Relaxed crystal structures

MgCrN2 (P63/mmc), no spin, relaxed in r2SCAN:
{"group": "P6_3/mmc", "cell": {"a": 2.778, "c": 10.22}, "sites": [["Mg", "2a", 0, 0, 0], ["Cr", "2d", "1/3", "2/3", 0.75], ["N", "4f", "1/3", "2/3", 0.1339]]}

MgTiV2N4 (Pnnm), relaxed in r2SCAN:
{"group": "Pnnm", "cell": {"a": 9.949, "b": 4.98, "c": 2.873}, "sites": [["Mg", "2a", 0, 0, 0], ["Ti", "2d", 0, 0.5, 0.5], ["V", "4g", 0.2513, 0.6646, 0], ["N", "4g", 0.1247, 0.3363, 0], ["N", "4g", 0.3727, 0.3259, 0]]}

MgAlV3N5 (P3m1), relaxed in r2SCAN:
{"group": "P3m1", "cell": {"a": 2.809, "c": 12.614}, "sites": [["Mg", "1a", 0, 0, 0], ["N", "1b", "1/3", "2/3", 0.1084], ["V", "1c", "2/3", "1/3", 0.201], ["N", "1b", "1/3", "2/3", 0.3062], ["Al", "1a", 0, 0, 0.3961], ["N", "1c", "2/3", "1/3", 0.4881], ["V", "1b", "1/3", "2/3", 0.5912], ["N", "1c", "2/3", "1/3", 0.6916], ["V", "1b", "1/3", "2/3", 0.7986], ["N", "1c", "2/3", "1/3", 0.8922]]}

MgTiV2N4 (P-3m1), relaxed in r2SCAN:
{"group": "P-3m1", "cell": {"a": 2.877, "c": 10.033}, "sites": [["Mg", "1a", 0, 0, 0], ["Ti", "1b", 0, 0, 0.5], ["V", "2d", "1/3", "2/3", 0.7461], ["N", "2d", "1/3", "2/3", 0.1347], ["N", "2d", "1/3", "2/3", 0.379]]}

LiV3N4 (Pnnm), relaxed in r2SCAN:
{"group": "Pnnm", "cell": {"a": 9.677, "b": 4.864, "c": 2.811}, "sites": [["Li", "2a", 0, 0, 0], ["V", "2d", 0, 0.5, 0.5], ["V", "4g", 0.2532, 0.6539, 0], ["N", "4g", 0.1215, 0.3316, 0], ["N", "4g", 0.3721, 0.3136, 0]]}

MgTiV2N4 (Pmma), relaxed in r2SCAN:
{"group": "Pmma", "cell": {"a": 9.947, "b": 2.876, "c": 4.976}, "sites": [["Mg", "2a", 0, 0, 0], ["Ti", "2d", 0, 0.5, 0.5], ["V", "2e", 0.25, 0, 0.6657], ["V", "2f", 0.25, 0.5, 0.1637], ["N", "4i", 0.1249, 0, 0.3365], ["N", "4j", 0.1269, 0.5, 0.8268]]}

MgTi2V2N5 (Pm), relaxed in r2SCAN:
{"group": "Pm", "cell": {"a": 5.013, "b": 2.895, "c": 12.581, "beta": 97.58}, "sites": [["Mg", "1a", 0, 0, 0], ["Ti", "1b", 0.4996, 0.5, 0.0025], ["N", "1a", 0.697, 0, 0.0994], ["N", "1b", 0.2077, 0.5, 0.1011], ["V", "1a", 0.4015, 0, 0.1999], ["V", "1b", 0.9014, 0.5, 0.1982], ["N", "1a", 0.7705, 0, 0.2973], ["N", "1b", 0.2617, 0.5, 0.2986], ["Ti", "1a", 0.1248, 0, 0.3998], ["Mg", "1b", 0.6277, 0.5, 0.3975], ["N", "1a", 0.4921, 0, 0.5031], ["N", "1b", -0.0015, 0.5, 0.4995], ["Ti", "1a", 0.8642, 0, 0.5969], ["Ti", "1b", 0.3647, 0.5, 0.5996], ["N", "1a", 0.2307, 0, 0.7013], ["N", "1b", 0.7322, 0.5, 0.7016], ["V", "1a", 0.5996, 0, 0.8007], ["V", "1b", 0.0988, 0.5, 0.8014], ["N", "1a", 0.3049, 0, 0.9005], ["N", "1b", 0.7923, 0.5, 0.8985]]}

LiAlCr2N4 (Pnnm), relaxed in r2SCAN:
{"group": "Pnnm", "cell": {"a": 9.85, "b": 4.686, "c": 2.719}, "sites": [["Li", "2a", 0, 0, 0], ["Al", "2d", 0, 0.5, 0.5], ["Cr", "4g", 0.2562, 0.6573, 0], ["N", "4g", 0.124, 0.3387, 0], ["N", "4g", 0.3671, 0.3128, 0]]}
